Relaxed structures: amorphous SiO2/HfO2 with an oxide layer of 75% Eu and 25% P

Each slab has the added oxide between SiO2 below and HfO2 above. Learned potentials melted, quenched and relaxed it. DFT then relaxed only its middle, for up to 12 steps.

A slab (Eu6Hf24O110P2Si24), relaxed in r2SCAN:
166
Lattice="10.5 0 0 0 10.5 0 0 0 30" pbc="T T F"
O 7.79 6.24 5.468
O 4.939 6.402 5.52
O 10.41 6.859 5.459
O 6.233 4.165 5.693
O 9.533 4.225 5.799
O 2.525 7.428 5.843
O 0.733 9.463 5.83
O 2.498 0.951 6.008
Si 6.339 5.727 6.024
O 10.414 1.648 6.115
O 7.831 2.153 6.09
Si 9.263 5.832 6.051
Si 0.988 7.881 6.179
O 5.089 1.95 6.252
Si 1.001 0.464 6.456
Si 9.294 2.764 6.524
Si 6.422 2.822 6.561
Si 3.802 6.824 6.635
Si 3.625 1.691 6.92
O 2.949 3.075 7.407
O 6.349 5.993 7.63
O 4.55 7.909 7.6
O 3.467 5.588 7.669
O 9.305 6.053 7.675
O 0.857 7.606 7.781
O 1.061 4.887 8.018
O 0.977 0.293 8.062
O 9.174 3.035 8.148
O 6.599 3.22 8.148
O 7.126 8.416 8.105
O 3.947 0.714 8.153
Si 2.572 4.368 8.281
Si 5.906 7.375 8.335
Si 0.24 6.236 8.411
O 9.079 9.995 8.794
O 6.504 0.295 8.898
Si 7.905 3.385 9.125
Si 7.565 9.588 9.124
Si 0.041 0.041 9.324
Si 4.871 0.129 9.32
O 2.972 3.962 9.769
O 7.847 4.827 9.835
O 4.504 9.162 9.78
O 5.892 6.786 9.91
O 0.16 6.501 10.004
O 0 1.41 10.198
O 0.874 9.446 10.184
O 7.683 2.257 10.289
O 5.129 1.103 10.608
Si 7.141 5.998 10.708
O 7.486 10.009 10.814
Si 6.773 1.043 10.896
O 8.282 7.119 10.951
Eu 3.748 7.537 11.14
Si 2.949 3.947 11.409
Si 9.848 6.846 11.404
Si 0.46 1.852 11.707
O 1.666 2.966 11.777
O 3.009 5.492 11.805
Si 1 9.345 11.801
O 4.223 3.124 12.066
O 6.552 5.362 12.074
O 10.348 8.237 12.122
O 0.978 0.401 12.345
O 9.934 5.62 12.398
O 2.412 8.862 12.407
O 6.58 1.488 12.524
O 5.283 8.105 12.497
O 9.76 2.434 12.552
Si 5.217 2.356 13.068
Si 6.431 5.105 13.69
O 5.978 3.553 13.934
Eu 9.759 4.109 13.873
O 4.581 1.212 14.037
Si 5.259 7.759 14.032
O 5.341 6.143 14.311
O 7.858 5.381 14.435
Eu 2.775 10.289 14.437
Eu 6.955 0.296 14.701
O 3.979 8.395 14.831
O 0.671 0.258 14.938
O 6.51 8.465 14.857
O 8.892 1.442 15.122
O 8.909 9.523 15.099
O 0.967 4.754 15.152
O 0.306 7.226 15.366
P 9.786 0.245 15.538
Eu 8.438 7.29 15.691
P 0.78 5.957 16.062
O 3.208 10.346 16.726
O 6.323 0.102 16.838
Eu 4.958 8.661 16.85
O 9.939 5.641 16.916
O 9.91 0.177 17.046
O 1.981 6.131 17.008
O 6.818 6.849 17.275
O 4.1 7.355 18.451
Hf 2.766 0.249 18.599
O 1.145 1.484 18.669
O 8.117 4.254 18.674
Hf 6.659 0.327 18.784
O 8.303 1.512 18.775
O 1.244 4.226 18.759
O 4.723 4.747 18.821
O 1.212 9.471 18.751
O 8.176 9.467 18.753
Hf 9.963 5.292 18.927
Hf 6.639 5.713 18.867
O 4.742 9.895 18.863
Hf 9.975 0.325 19.018
Hf 2.798 5.799 18.962
O 0.836 6.681 19.394
O 8.583 6.642 19.487
O 3.278 1.956 19.785
O 6.188 1.978 19.924
Hf 1.31 2.865 20.177
Hf 8.173 2.934 20.223
O 6.244 7.182 20.194
Hf 4.581 8.352 20.234
Hf 4.708 3.311 20.27
Hf 1.316 8.322 20.349
Hf 8.017 8.315 20.333
O 10.006 1.79 20.511
O 2.984 7.085 20.584
O 9.896 4.291 20.707
O 2.903 4.362 20.726
O 9.932 9.35 20.696
O 2.911 9.667 20.692
O 6.46 9.668 20.732
O 6.522 4.376 20.758
O 1.193 3.172 22.378
O 4.69 3.171 22.378
O 8.191 3.171 22.379
O 1.189 8.421 22.379
O 4.692 8.421 22.381
O 8.191 8.422 22.381
O 1.193 0.447 22.574
O 4.694 0.446 22.573
O 8.191 0.445 22.578
O 1.195 5.697 22.571
O 4.691 5.696 22.574
O 8.192 5.695 22.577
Hf 2.942 4.582 22.863
Hf 6.441 4.583 22.862
Hf 9.943 4.583 22.862
Hf 2.942 9.834 22.863
Hf 6.442 9.832 22.867
Hf 9.942 9.832 22.865
Hf 1.193 1.919 23.961
Hf 4.693 1.917 23.961
Hf 8.192 1.918 23.962
Hf 1.194 7.167 23.961
Hf 4.692 7.167 23.963
Hf 8.193 7.167 23.963
O 2.942 3.21 24.334
O 6.438 3.209 24.333
O 9.943 3.209 24.332
O 2.938 8.461 24.333
O 6.441 8.46 24.338
O 9.942 8.457 24.336
O 2.943 0.77 24.387
O 6.441 0.77 24.392
O 9.943 0.77 24.388
O 2.943 6.02 24.39
O 6.441 6.021 24.387
O 9.945 6.017 24.387

A slab (Eu6Hf24O110P2Si24), relaxed in r2SCAN:
166
Lattice="10.5 0 0 0 10.5 0 0 0 29" pbc="T T F"
O 8.519 3.264 5.124
O 7.074 5.351 5.053
O 4.987 6.878 5.213
O 9.658 9.838 5.245
O 0.181 1.954 5.392
O 0.359 4.674 5.405
O 10.15 7.222 5.416
O 5.812 2.971 5.491
O 3.707 4.437 5.528
O 2.232 6.563 5.483
O 7.643 7.976 5.494
Si 7.146 3.866 5.721
Si 6.57 6.749 5.703
Si 9.993 3.36 5.816
Si 3.713 6.039 5.876
Si 9.18 8.419 5.92
Si 0.029 0.477 6.044
Si 0.732 6.16 5.984
O 3.584 1.677 6.136
Si 4.358 3.107 6.225
O 1.559 10.446 6.252
Si 2.772 0.63 7.095
O 7.267 3.893 7.346
O 6.54 6.491 7.292
O 9.819 3.483 7.427
O 9.779 0.637 7.489
O 3.912 6.239 7.48
O 9.44 8.628 7.539
O 0.684 6.24 7.614
O 3.672 9.899 7.696
O 4.418 3.445 7.795
O 2.139 1.494 8.323
Si 8.556 4.02 8.301
Si 5.299 6.483 8.304
O 8.817 5.601 8.624
Si 9.726 9.904 8.565
O 5.155 7.997 8.93
Si 10.39 5.957 9.014
Si 4.474 9.452 9.114
O 0.726 9.987 9.229
Si 4.655 3.828 9.339
O 5.417 5.283 9.39
Si 1.287 0.973 9.593
O 5.533 0.064 9.723
O 8.428 3.24 9.693
O 0.294 4.527 9.793
O 8.74 9.665 9.798
O 0.061 1.909 9.953
O 5.442 2.61 10.009
O 0.249 7.101 10.04
Si 9.914 3.293 10.347
O 3.311 3.978 10.254
O 3.412 9.268 10.397
O 2.145 0.962 10.934
Si 5.637 1.271 10.889
Si 9.115 9.558 11.395
Eu 1.688 7.643 11.582
Si 3.124 10.395 11.62
Si 2.969 4.287 11.8
O 4.422 0.801 11.944
O 8.028 8.344 11.92
O 8.943 0.506 11.965
O 9.611 3.465 11.951
O 0.021 9.034 11.968
O 6.641 1.684 12.051
O 1.539 3.498 12.134
O 2.829 5.847 12.144
O 2.523 9.552 12.809
P 0.283 3.736 13.01
O 3.933 3.833 12.999
O 7.446 6.375 13.408
P 7.95 7.819 13.368
Eu 8.414 1.883 13.476
O 0.18 5.152 13.452
Eu 5.181 2.293 14.004
O 6.938 3.812 14.042
O 9.301 7.831 14.04
O 0.052 2.695 14.061
O 7.027 8.81 14.114
O 1.634 7.319 14.203
Eu 0.632 9.401 14.226
Eu 3.283 5.6 14.533
Si 6.845 5.312 14.62
O 9.128 10.493 14.653
O 6.762 0.856 14.942
O 5.441 6.023 14.917
O 3.517 1.417 15.026
Si 7.652 10.024 15.116
Eu 10.43 6.392 15.41
O 4.556 3.785 15.893
O 8.006 5.257 15.867
O 1.571 10.492 15.981
Si 3.132 0.388 16.1
O 1.477 4.949 16.097
O 4.154 9.627 16.335
O 0.28 8.363 16.542
O 7.752 9.265 16.532
Hf 4.444 4.254 17.68
Hf 8.294 4.519 17.748
O 3.026 0.696 17.804
O 9.969 3.332 17.777
O 9.827 5.873 17.801
Hf 0.955 9.685 17.771
O 9.805 0.512 17.876
O 3.108 5.806 17.853
O 2.683 3.245 17.961
Hf 1.155 4.511 17.968
O 6.331 5.161 18.026
O 6.336 0.058 18.263
Hf 4.472 9.674 18.269
Hf 8.282 9.674 18.333
O 2.548 8.699 18.68
O 7.831 2.814 18.908
O 4.94 7.893 19.03
O 4.835 2.792 19.095
O 7.798 7.88 19.137
O 10.113 8.767 19.074
Hf 9.894 1.892 19.338
Hf 3.043 6.928 19.432
Hf 6.351 1.609 19.513
Hf 2.731 1.885 19.458
Hf 6.336 6.524 19.48
Hf 9.712 6.939 19.491
O 1.024 3.059 19.739
O 1.137 0.535 19.801
O 1.136 5.976 19.751
O 8.188 5.496 19.889
O 4.463 0.394 19.987
O 8.193 0.476 19.993
O 4.565 5.593 20.026
O 2.853 1.6 21.578
O 6.358 1.597 21.577
O 9.855 1.6 21.581
O 6.357 6.847 21.575
O 9.858 6.848 21.575
O 2.852 6.851 21.579
O 2.856 4.321 21.774
O 6.356 4.32 21.767
O 9.857 4.32 21.776
O 2.855 9.573 21.776
O 6.357 9.569 21.77
O 9.855 9.571 21.771
Hf 1.104 0.187 22.063
Hf 4.606 0.185 22.06
Hf 8.106 0.187 22.061
Hf 1.106 5.436 22.063
Hf 4.606 5.435 22.059
Hf 8.106 5.434 22.057
Hf 2.856 2.849 23.163
Hf 6.356 2.849 23.16
Hf 9.855 2.849 23.167
Hf 2.854 8.099 23.164
Hf 6.356 8.097 23.16
Hf 9.855 8.098 23.161
O 1.105 1.554 23.538
O 4.605 1.552 23.532
O 8.106 1.554 23.537
O 1.103 6.804 23.537
O 4.607 6.802 23.533
O 8.107 6.803 23.53
O 1.106 3.997 23.59
O 4.607 3.994 23.586
O 8.102 3.997 23.587
O 1.103 9.247 23.588
O 4.606 9.244 23.587
O 8.104 9.245 23.588

A slab (Eu6Hf24O110P2Si24), relaxed in r2SCAN:
166
Lattice="10.5 0 0 0 10.5 0 0 0 29" pbc="T T F"
O 1.726 0.815 5.148
O 8.563 4.352 5.201
O 4.494 1.259 5.346
O 8.873 7.211 5.281
O 9.904 9.843 5.269
O 7.326 1.817 5.471
O 9.898 2.016 5.506
O 2.766 3.223 5.529
Si 0.227 0.651 5.81
Si 2.967 1.622 5.84
O 5.592 3.574 5.753
O 6.58 5.995 5.81
Si 8.563 2.838 5.887
Si 8.208 5.837 5.857
Si 5.797 2.002 6.014
O 1.761 5.754 6.033
Si 9.53 8.482 6.096
Si 2.728 4.519 6.482
Si 5.654 4.928 6.618
O 4.114 5.325 6.744
O 0.451 7.987 6.65
Si 1.43 6.865 7.184
O 8.553 8.902 7.31
O 0.432 0.506 7.425
O 2.876 1.287 7.434
O 8.64 5.703 7.428
O 8.455 3.114 7.501
O 5.712 1.647 7.585
O 2.737 7.598 7.815
O 2.188 3.916 7.898
O 6.353 4.644 8.065
Si 7.969 4.474 8.275
Si 1.719 0.686 8.409
O 0.811 6.047 8.437
O 6.681 10.021 8.727
Si 8.082 9.222 8.807
O 2.306 9.787 8.945
Si 5.979 1.063 9.011
Si 1.523 4.749 9.109
Si 2.893 8.342 9.231
O 4.536 8.224 9.386
O 7.32 7.893 9.467
O 1.464 1.535 9.732
O 0.451 3.742 9.726
O 8.313 4.43 9.829
Si 5.961 8.669 9.849
O 4.711 0.594 9.89
O 8.958 10.021 9.864
O 6.899 1.948 9.966
O 2.643 5.244 10.093
O 2.23 7.811 10.613
Si 0.728 2.566 10.86
O 5.174 3.688 11.087
O 5.96 9.34 11.299
O 0.415 9.502 11.332
O 10.107 1.447 11.412
Si 6.314 2.646 11.37
Si 8.659 4.283 11.407
Si 9.592 10.412 11.373
Si 4.935 0.12 11.467
Si 1.163 8.184 11.78
O 10.099 3.751 11.893
Eu 3.443 4.696 11.943
O 1.927 2.815 12.033
O 7.617 3.224 12.115
O 8.384 5.733 12.062
O 5.724 1.348 12.236
O 0.117 7.006 12.157
O 3.61 10.349 12.235
O 8.674 10.195 12.663
Si 9.439 6.385 13.107
O 1.887 8.528 13.195
O 3.284 6.456 13.335
Eu 3.356 1.59 13.541
O 4.222 3.704 13.864
Eu 10.387 2.72 13.991
O 10.045 5.226 14.089
O 8.599 7.397 14.068
P 2.607 7.528 14.158
O 1.553 1.405 14.594
Eu 8.12 9.88 14.808
O 6.038 5.609 14.993
O 3.529 8.38 14.972
Si 4.989 4.395 15.11
O 1.511 6.926 15.051
O 6.347 8.524 15.358
O 6.005 3.153 15.582
O 9.408 1.308 15.652
Hf 7.392 6.909 15.677
O 4.413 1.185 15.764
O 0.843 3.696 15.8
Hf 0.376 5.536 15.963
O 6.899 1.036 16.319
O 3.902 4.644 16.275
P 5.629 1.892 16.392
O 8.717 8.427 16.451
O 8.969 5.583 16.613
Eu 1.726 1.627 16.773
Eu 4.476 8.895 16.848
Hf 8.72 1.635 17.488
O 1.413 6.037 17.743
O 2.61 10.156 17.658
O 5.339 2.325 17.824
O 6.975 6.736 17.948
O 6.367 9.502 17.945
O 4.225 6.916 17.98
Hf 3.256 5.08 18.064
O 10.471 2.246 18.158
O 2.437 3.22 18.218
O 7.742 3.349 18.213
Hf 8.227 8.649 18.335
O 8.899 10.469 18.449
Hf 8.461 5.269 18.573
O 9.445 7.156 19.049
O 4.787 4.831 19.372
Hf 6.108 3.206 19.549
O 10.1 4.694 19.486
Hf 5.546 6.875 19.53
Hf 1.009 3.143 19.625
Hf 0.758 6.59 19.648
Hf 2.757 10.094 19.602
O 4.317 0.834 19.688
O 4.449 8.713 19.733
Hf 5.89 10.232 19.744
O 6.99 1.453 20.12
O 2.036 4.985 20.115
O 7.14 4.967 20.119
O 1.766 8.287 20.081
O 7.051 8.346 20.141
O 1.755 1.313 20.156
O 0.599 3.127 21.772
O 5.848 3.127 21.778
O 0.597 6.629 21.774
O 5.846 6.63 21.779
O 0.596 10.127 21.773
O 5.845 10.128 21.779
O 3.127 3.128 21.972
O 8.376 3.129 21.976
O 3.125 6.628 21.973
O 8.374 6.631 21.977
O 3.124 10.129 21.973
O 8.373 10.129 21.976
Hf 2.013 1.379 22.256
Hf 7.263 1.379 22.264
Hf 2.014 4.877 22.257
Hf 7.264 4.879 22.262
Hf 2.012 8.378 22.257
Hf 7.26 8.38 22.266
Hf 4.599 3.127 23.363
Hf 9.851 3.128 23.36
Hf 4.597 6.627 23.363
Hf 9.85 6.629 23.36
Hf 4.596 10.128 23.363
Hf 9.849 10.128 23.36
O 0.644 1.379 23.728
O 5.893 1.378 23.736
O 0.645 4.876 23.728
O 5.894 4.878 23.733
O 0.645 8.379 23.731
O 5.892 8.378 23.738
O 3.452 1.379 23.786
O 8.704 1.379 23.789
O 3.453 4.878 23.787
O 8.706 4.881 23.788
O 3.452 8.378 23.785
O 8.705 8.38 23.789

A slab (Eu6Hf24O110P2Si24), relaxed in r2SCAN:
166
Lattice="10.5 0 0 0 10.5 0 0 0 30" pbc="T T F"
O 9.453 1.031 5.504
O 2.692 1.472 5.516
O 0.976 9.902 5.496
O 3.265 4.152 5.739
O 9.105 8.671 5.703
O 3.424 9.337 5.689
O 4.354 6.725 5.762
O 8.498 3.562 5.886
Si 9.963 10.041 6.015
O 0.69 3.065 6.134
Si 2.359 10.477 6.111
O 5.934 4.643 6.174
O 8.193 6.123 6.229
Si 9.647 2.476 6.299
Si 2.338 2.895 6.266
Si 4.397 5.188 6.377
Si 4.208 8.184 6.509
Si 7.524 4.675 6.614
Si 8.807 7.499 6.836
O 5.645 8.907 6.788
O 9.979 10.101 7.638
O 2.252 0.192 7.743
O 10.143 7.243 7.699
O 2.799 2.696 7.823
O 9.347 2.107 7.862
O 3.961 5.355 7.945
O 3.351 7.867 7.862
O 7.769 8.031 7.943
O 7.481 0.161 7.989
Si 6.704 9.219 7.973
O 7.533 4.379 8.2
Si 9.003 0.622 8.419
Si 2.952 1.328 8.688
Si 3.072 6.487 8.698
O 1.5 6.109 8.831
O 4.458 0.77 8.951
Si 0.061 6.782 9.156
O 9.209 5.983 9.516
O 5.979 9.246 9.455
Si 8.085 4.85 9.685
O 9.158 0.583 10.008
O 2.179 1.356 10.072
O 3.695 6.618 10.156
Si 4.907 10.242 10.154
O 0.388 7.786 10.402
O 6.721 5.363 10.461
O 8.953 3.872 10.694
O 3.856 9.201 10.883
O 5.284 0.773 11.354
Si 3.757 7.655 11.369
O 0.882 2.975 11.485
Si 9.332 0.411 11.62
Si 1.588 1.524 11.563
O 0.547 5.51 11.559
Si 10.25 4.091 11.681
Si 6.491 6.174 11.845
Si 0.791 7.096 11.846
O 0.464 0.417 11.905
O 7.824 7.05 12.006
O 8.731 9.465 12.026
O 5.162 7.159 12.1
O 2.361 7.452 12.211
O 2.899 1.317 12.525
O 8.569 1.501 12.486
Si 4.507 1.491 12.588
O 4.842 3.064 12.749
Si 8.704 8.112 12.875
O 10.266 7.608 12.986
O 9.712 4.06 13.23
O 6.38 5.205 13.154
O 5.214 0.76 13.883
Si 5.411 4.056 13.931
O 1.04 2.65 14.313
O 7.976 8.19 14.312
Eu 8.035 1.925 14.542
P 0.125 3.849 14.529
O 4.346 5.029 14.668
O 0.875 5.124 14.82
Eu 5.815 6.951 14.932
O 4.829 8.982 14.855
O 6.328 3.268 14.957
P 5.128 10.458 15.206
O 9.551 3.388 15.537
O 9.273 0.477 15.623
O 6.523 0.063 15.84
O 3.995 0.442 16.081
Eu 0.608 1.549 16.3
Eu 2.615 5.21 16.346
Eu 8.45 9.095 16.335
O 4.412 6.866 16.744
O 7.035 7.221 16.723
Eu 3.122 8.871 16.815
O 1.649 7.14 16.982
O 1.411 3.505 17.11
O 1.258 10.144 17.173
Hf 5.795 6.738 18.216
O 4.852 4.867 18.447
O 5.173 8.877 18.518
O 7.855 9.378 18.514
O 10.344 1.667 18.584
O 5.038 1.751 18.725
O 7.527 1.827 18.742
O 2.319 5.208 18.789
O 7.292 5.22 18.803
Hf 1.239 7.007 18.913
O 2.515 8.796 18.934
Hf 6.26 0.116 19.041
O 2.279 1.698 18.965
Hf 1.108 3.426 19.053
Hf 6.204 3.448 19.128
O 10.241 5.751 19.138
O 10.433 8.541 19.198
Hf 1.061 10.459 19.185
Hf 8.95 1.798 20.188
Hf 8.701 5.232 20.231
O 4.884 6.899 20.151
Hf 3.717 1.717 20.329
O 9.989 3.516 20.314
Hf 3.704 5.188 20.269
Hf 3.896 8.7 20.343
Hf 8.8 8.944 20.26
O 4.894 10.477 20.534
O 10.037 0.102 20.551
O 4.865 3.494 20.61
O 7.494 0.054 20.733
O 7.527 3.487 20.744
O 2.356 6.977 20.742
O 7.966 7.108 20.701
O 2.346 3.526 20.753
O 2.382 10.48 20.805
O 3.53 1.776 22.406
O 8.781 1.775 22.408
O 3.53 5.27 22.404
O 8.779 5.272 22.409
O 3.528 8.775 22.402
O 8.777 8.773 22.407
O 1.002 1.778 22.602
O 6.252 1.771 22.596
O 1 5.274 22.6
O 6.251 5.268 22.601
O 1 8.775 22.602
O 6.25 8.769 22.598
Hf 2.116 0.026 22.888
Hf 7.367 0.021 22.889
Hf 2.119 3.526 22.89
Hf 7.369 3.52 22.889
Hf 2.114 7.024 22.886
Hf 7.365 7.019 22.89
Hf 4.784 1.769 23.99
Hf 10.033 1.775 23.993
Hf 4.781 5.267 23.99
Hf 10.032 5.272 23.993
Hf 4.779 8.769 23.987
Hf 10.029 8.773 23.992
O 0.677 0.025 24.414
O 3.486 0.021 24.361
O 5.928 0.02 24.411
O 8.735 0.023 24.364
O 0.681 3.526 24.419
O 3.489 3.524 24.366
O 5.931 3.516 24.415
O 8.738 3.523 24.366
O 0.677 7.022 24.415
O 3.485 7.025 24.357
O 5.926 7.018 24.413
O 8.734 7.026 24.364

A slab (Eu6Hf24O110P2Si24), relaxed in r2SCAN:
166
Lattice="10.5 0 0 0 10.5 0 0 0 30" pbc="T T F"
O 9.097 1.572 5.417
O 8.231 4.339 5.506
O 7.171 6.848 5.507
O 8.261 9.441 5.563
O 0.413 10.182 5.806
Si 9.341 0.075 6.068
Si 8.939 3.014 6.209
O 5.529 4.785 6.178
Si 7.1 5.345 6.188
Si 7.196 8.347 6.195
O 5.653 8.899 6.213
O 3.192 10.084 6.158
O 5.599 0.946 6.391
O 2.897 3.779 6.63
O 10.487 3.394 6.72
Si 4.717 10.113 6.778
Si 1.708 10.411 6.79
O 1.726 1.472 7.229
O 7.702 2.66 7.233
Si 4.393 4.19 7.236
Si 1.526 3.075 7.294
Si 6.295 1.896 7.53
O 9.164 0.213 7.686
O 7.541 5.536 7.747
O 7.702 8.119 7.724
O 5.116 2.912 7.932
O 1.435 9.415 8.046
O 4.487 10.1 8.387
O 4.138 5.215 8.469
O 6.744 0.899 8.721
Si 7.386 6.855 8.691
O 1.603 3.578 8.827
Si 8.28 0.438 9.006
O 5.848 6.997 9.19
Si 4.92 5.804 9.738
Si 1.416 9.556 9.716
O 9.033 1.618 9.817
O 8.278 6.627 10.01
O 8.139 9.691 10.04
Si 4.41 10.165 9.975
O 0.771 0.446 10.275
O 5.854 4.575 10.304
O 2.931 9.588 10.312
O 4.673 1.203 10.447
Si 1.711 3.716 10.423
O 0.548 8.396 10.443
O 5.569 9.259 10.585
O 3.931 6.445 10.828
Si 10.231 1.508 10.89
O 0.461 2.931 11.031
O 3.11 3.152 11.002
O 1.651 5.228 10.961
Si 7.026 9.52 11.225
Si 4.186 2.156 11.648
Si 8.157 6.706 11.636
Si 6.569 4.124 11.678
O 7.896 3.208 11.765
Si 2.686 6.136 11.82
Si 0.354 7.97 12.038
O 7.371 8.089 12.01
O 9.68 6.802 12.157
O 7.179 5.54 12.267
O 6.98 0.034 12.431
O 9.627 1.346 12.423
O 5.37 3.141 12.383
O 1.818 7.342 12.403
O 3.533 1.14 12.72
Si 8.834 2.689 12.997
O 3.42 5.405 13.08
O 10.491 9.132 13.065
O 4.42 9.069 13.408
O 9.844 3.646 13.745
Si 3.707 10.418 13.808
O 7.646 2.259 14.135
Eu 6.54 9.077 14.089
O 2.952 3.379 14.475
P 3.236 4.914 14.564
O 2.329 10.277 14.682
Eu 0.039 10.323 14.901
O 4.64 0.665 14.972
Eu 5.299 2.888 15.039
O 7.576 7.41 15.045
O 4.606 5.063 15.235
O 2.053 5.569 15.217
O 8.029 10.491 15.151
P 7.946 1.469 15.501
Eu 0.625 3.761 15.552
O 9.335 1.878 15.953
Hf 9.044 7.117 16.215
O 1.218 1.644 16.264
Hf 2.992 0.914 16.371
O 6.832 1.899 16.392
O 10.145 8.73 16.376
O 9.944 5.393 16.523
O 4.133 2.425 16.904
O 3.366 0.011 18.037
O 8.692 7.15 18.156
Eu 9.958 1.766 18.316
O 0.929 3.733 18.267
O 8.652 10.394 18.275
O 6.136 3.632 18.432
O 8.815 3.725 18.393
O 6.162 6.978 18.355
O 0.805 10.388 18.415
O 0.683 7.126 18.532
O 5.922 0.261 18.6
Hf 10.063 5.29 18.648
Hf 5.043 5.335 18.736
Eu 4.768 8.766 18.675
Hf 9.986 8.889 18.671
Hf 4.855 1.986 18.819
O 3.534 6.676 18.849
O 3.706 3.965 19.247
Hf 2.074 0.047 19.939
Hf 7.427 0.077 19.926
O 3.246 1.692 19.999
Hf 1.983 3.428 19.986
Hf 7.536 3.567 19.955
Hf 7.45 7.127 19.971
Hf 2 7.211 20
O 8.493 1.795 20.081
O 8.632 5.449 20.168
O 8.588 8.784 20.176
O 3.185 8.891 20.163
O 0.768 1.808 20.381
O 1.004 5.297 20.383
O 6.011 5.392 20.446
O 6.089 8.78 20.445
O 6.03 1.989 20.484
O 0.703 8.853 20.451
O 1.95 0.09 22.086
O 7.202 0.098 22.093
O 1.952 3.594 22.087
O 7.202 3.588 22.093
O 1.951 7.092 22.091
O 7.201 7.092 22.092
O 4.674 0.093 22.282
O 9.923 0.092 22.282
O 4.674 3.591 22.286
O 9.924 3.593 22.284
O 4.675 7.092 22.287
O 9.923 7.093 22.285
Hf 0.538 1.843 22.568
Hf 5.791 1.842 22.578
Hf 0.539 5.343 22.574
Hf 5.788 5.341 22.576
Hf 0.539 8.843 22.572
Hf 5.789 8.844 22.573
Hf 3.202 0.091 23.672
Hf 8.454 0.092 23.676
Hf 3.202 3.59 23.674
Hf 8.454 3.591 23.677
Hf 3.203 7.091 23.675
Hf 8.453 7.092 23.676
O 1.908 1.843 24.041
O 1.908 5.343 24.049
O 7.159 5.343 24.049
O 1.908 8.846 24.047
O 7.159 8.846 24.047
O 4.349 1.84 24.1
O 7.159 1.845 24.056
O 9.602 1.841 24.097
O 4.35 5.341 24.1
O 9.601 5.342 24.1
O 4.349 8.842 24.097
O 9.601 8.842 24.1
